Relaxed structures: NaLi3Au4Br8

Biaxial strain was applied to NaLi3Au4Br8 in the (0001) plane. Positive strain is tensile. The atoms and the rest of the lattice relaxed, so that the only stress is the imposed one.

NaLi3Au4Br8 (R-3m), relaxed in HSE06 (VASP):
{"group": "R-3m", "cell": {"a": 8.432, "c": 22.896}, "sites": [["Au", "3b", 0, 0, 0.5], ["Au", "9d", 0, 0.5, 0.5], ["Br", "6c", 0, 0, 0.3948], ["Br", "18h", 0.018, 0.509, 0.395], ["Li", "9e", 0, 0.5, 0], ["Na", "3a", 0, 0, 0]]}

NaLi3Au4Br8 (R-3m), relaxed in vdW-DF2 (SIESTA):
{"group": "R-3m", "cell": {"a": 8.373, "c": 24.067}, "sites": [["Au", "3b", 0, 0, 0.5], ["Au", "9d", 0, 0.5, 0.5], ["Br", "6c", 0, 0, 0.3941], ["Br", "18h", 0.0144, 0.5072, 0.3944], ["Li", "9e", 0, 0.5, 0], ["Na", "3a", 0, 0, 0]]}

NaLi3Au4Br8 (R-3m), -1.2% biaxial strain in the (0001) plane, relaxed in HSE06 (VASP):
{"group": "R-3m", "cell": {"a": 8.329, "c": 22.988}, "sites": [["Au", "3b", 0, 0, 0.5], ["Au", "9d", 0, 0.5, 0.5], ["Br", "6c", 0, 0, 0.3951], ["Br", "18h", 0.0177, 0.5089, 0.3954], ["Li", "9e", 0, 0.5, 0], ["Na", "3a", 0, 0, 0]]}

NaLi3Au4Br8 (R-3m), -1.2% biaxial strain in the (0001) plane, relaxed in PBEsol (GPAW):
{"group": "R-3m", "cell": {"a": 8.095, "c": 22.955}, "sites": [["Au", "3b", 0, 0, 0.5], ["Au", "9d", 0, 0.5, 0.5], ["Br", "6c", 0, 0, 0.3947], ["Br", "18h", 0.0185, 0.5092, 0.3952], ["Li", "9e", 0, 0.5, 0], ["Na", "3a", 0, 0, 0]]}

NaLi3Au4Br8 (R-3m), -1.2% biaxial strain in the (0001) plane, relaxed in r2SCAN (VASP):
{"group": "R-3m", "cell": {"a": 8.058, "c": 23.157}, "sites": [["Au", "3b", 0, 0, 0.5], ["Au", "9d", 0, 0.5, 0.5], ["Br", "6c", 0, 0, 0.3957], ["Br", "18h", 0.0159, 0.5079, 0.3962], ["Li", "9e", 0, 0.5, 0], ["Na", "3a", 0, 0, 0]]}

NaLi3Au4Br8 (R-3m), -1.2% biaxial strain in the (0001) plane, relaxed in vdW-DF2 (SIESTA):
{"group": "R-3m", "cell": {"a": 8.273, "c": 24.184}, "sites": [["Au", "3b", 0, 0, 0.5], ["Au", "9d", 0, 0.5, 0.5], ["Br", "6c", 0, 0, 0.3944], ["Br", "18h", 0.0142, 0.5071, 0.3949], ["Li", "9e", 0, 0.5, 0], ["Na", "3a", 0, 0, 0]]}

NaLi3Au4Br8 (R-3m), +1.2% biaxial strain in the (0001) plane, relaxed in HSE06 (VASP):
{"group": "R-3m", "cell": {"a": 8.532, "c": 22.806}, "sites": [["Au", "3b", 0, 0, 0.5], ["Au", "9d", 0, 0.5, 0.5], ["Br", "6c", 0, 0, 0.3944], ["Br", "18h", 0.0183, 0.5091, 0.3946], ["Li", "9e", 0, 0.5, 0], ["Na", "3a", 0, 0, 0]]}

NaLi3Au4Br8 (R-3m), +1.2% biaxial strain in the (0001) plane, relaxed in PBEsol (GPAW):
{"group": "R-3m", "cell": {"a": 8.292, "c": 22.744}, "sites": [["Au", "3b", 0, 0, 0.5], ["Au", "9d", 0, 0.5, 0.5], ["Br", "6c", 0, 0, 0.3939], ["Br", "18h", 0.0194, 0.5097, 0.3943], ["Li", "9e", 0, 0.5, 0], ["Na", "3a", 0, 0, 0]]}

NaLi3Au4Br8 (R-3m), +1.2% biaxial strain in the (0001) plane, relaxed in r2SCAN (VASP):
{"group": "R-3m", "cell": {"a": 8.254, "c": 22.964}, "sites": [["Au", "3b", 0, 0, 0.5], ["Au", "9d", 0, 0.5, 0.5], ["Br", "6c", 0, 0, 0.3951], ["Br", "18h", 0.0167, 0.5083, 0.3954], ["Li", "9e", 0, 0.5, 0], ["Na", "3a", 0, 0, 0]]}

NaLi3Au4Br8 (R-3m), +1.2% biaxial strain in the (0001) plane, relaxed in vdW-DF2 (SIESTA):
{"group": "R-3m", "cell": {"a": 8.473, "c": 23.955}, "sites": [["Au", "3b", 0, 0, 0.5], ["Au", "9d", 0, 0.5, 0.5], ["Br", "6c", 0, 0, 0.3937], ["Br", "18h", 0.0147, 0.5073, 0.394], ["Li", "9e", 0, 0.5, 0], ["Na", "3a", 0, 0, 0]]}

NaLi3Au4Br8 (R-3m), +2.4% biaxial strain in the (0001) plane, relaxed in HSE06 (VASP):
{"group": "R-3m", "cell": {"a": 8.633, "c": 22.717}, "sites": [["Au", "3b", 0, 0, 0.5], ["Au", "9d", 0, 0.5, 0.5], ["Br", "6c", 0, 0, 0.3941], ["Br", "18h", 0.0185, 0.5092, 0.3942], ["Li", "9e", 0, 0.5, 0], ["Na", "3a", 0, 0, 0]]}

NaLi3Au4Br8 (R-3m), +2.4% biaxial strain in the (0001) plane, relaxed in PBEsol (GPAW):
{"group": "R-3m", "cell": {"a": 8.39, "c": 22.642}, "sites": [["Au", "3b", 0, 0, 0.5], ["Au", "9d", 0, 0.5, 0.5], ["Br", "6c", 0, 0, 0.3935], ["Br", "18h", 0.0197, 0.5099, 0.3938], ["Li", "9e", 0, 0.5, 0], ["Na", "3a", 0, 0, 0]]}

NaLi3Au4Br8 (R-3m), +2.4% biaxial strain in the (0001) plane, relaxed in r2SCAN (VASP):
{"group": "R-3m", "cell": {"a": 8.352, "c": 22.872}, "sites": [["Au", "3b", 0, 0, 0.5], ["Au", "9d", 0, 0.5, 0.5], ["Br", "6c", 0, 0, 0.3947], ["Br", "18h", 0.0169, 0.5085, 0.395], ["Li", "9e", 0, 0.5, 0], ["Na", "3a", 0, 0, 0]]}

NaLi3Au4Br8 (R-3m), +2.4% biaxial strain in the (0001) plane, relaxed in vdW-DF2 (SIESTA):
{"group": "R-3m", "cell": {"a": 8.574, "c": 23.846}, "sites": [["Au", "3b", 0, 0, 0.5], ["Au", "9d", 0, 0.5, 0.5], ["Br", "6c", 0, 0, 0.3933], ["Br", "18h", 0.0148, 0.5074, 0.3935], ["Li", "9e", 0, 0.5, 0], ["Na", "3a", 0, 0, 0]]}

NaLi3Au4Br8 (R-3m), +2.4% biaxial strain in the (0001) plane, other dimensions held, relaxed in HSE06 (VASP):
{"group": "R-3m", "cell": {"a": 8.633, "c": 22.895}, "sites": [["Au", "3b", 0, 0, 0.5], ["Au", "9d", 0, 0.5, 0.5], ["Br", "6c", 0, 0, 0.3946], ["Br", "18h", 0.0181, 0.509, 0.3948], ["Li", "9e", 0, 0.5, 0], ["Na", "3a", 0, 0, 0]]}

NaLi3Au4Br8 (R-3m), +2.4% biaxial strain in the (0001) plane, other dimensions held, relaxed in PBEsol (GPAW):
{"group": "R-3m", "cell": {"a": 8.39, "c": 22.849}, "sites": [["Au", "3b", 0, 0, 0.5], ["Au", "9d", 0, 0.5, 0.5], ["Br", "6c", 0, 0, 0.3942], ["Br", "18h", 0.0193, 0.5097, 0.3945], ["Li", "9e", 0, 0.5, 0], ["Na", "3a", 0, 0, 0]]}

NaLi3Au4Br8 (R-3m), +2.4% biaxial strain in the (0001) plane, other dimensions held, relaxed in r2SCAN (VASP):
{"group": "R-3m", "cell": {"a": 8.352, "c": 23.062}, "sites": [["Au", "3b", 0, 0, 0.5], ["Au", "9d", 0, 0.5, 0.5], ["Br", "6c", 0, 0, 0.3953], ["Br", "18h", 0.0165, 0.5083, 0.3956], ["Li", "9e", 0, 0.5, 0], ["Na", "3a", 0, 0, 0]]}

NaLi3Au4Br8 (R-3m), +2.4% biaxial strain in the (0001) plane, other dimensions held, relaxed in vdW-DF2 (SIESTA):
{"group": "R-3m", "cell": {"a": 8.574, "c": 24.073}, "sites": [["Au", "3b", 0, 0, 0.5], ["Au", "9d", 0, 0.5, 0.5], ["Br", "6c", 0, 0, 0.3939], ["Br", "18h", 0.0145, 0.5072, 0.3941], ["Li", "9e", 0, 0.5, 0], ["Na", "3a", 0, 0, 0]]}
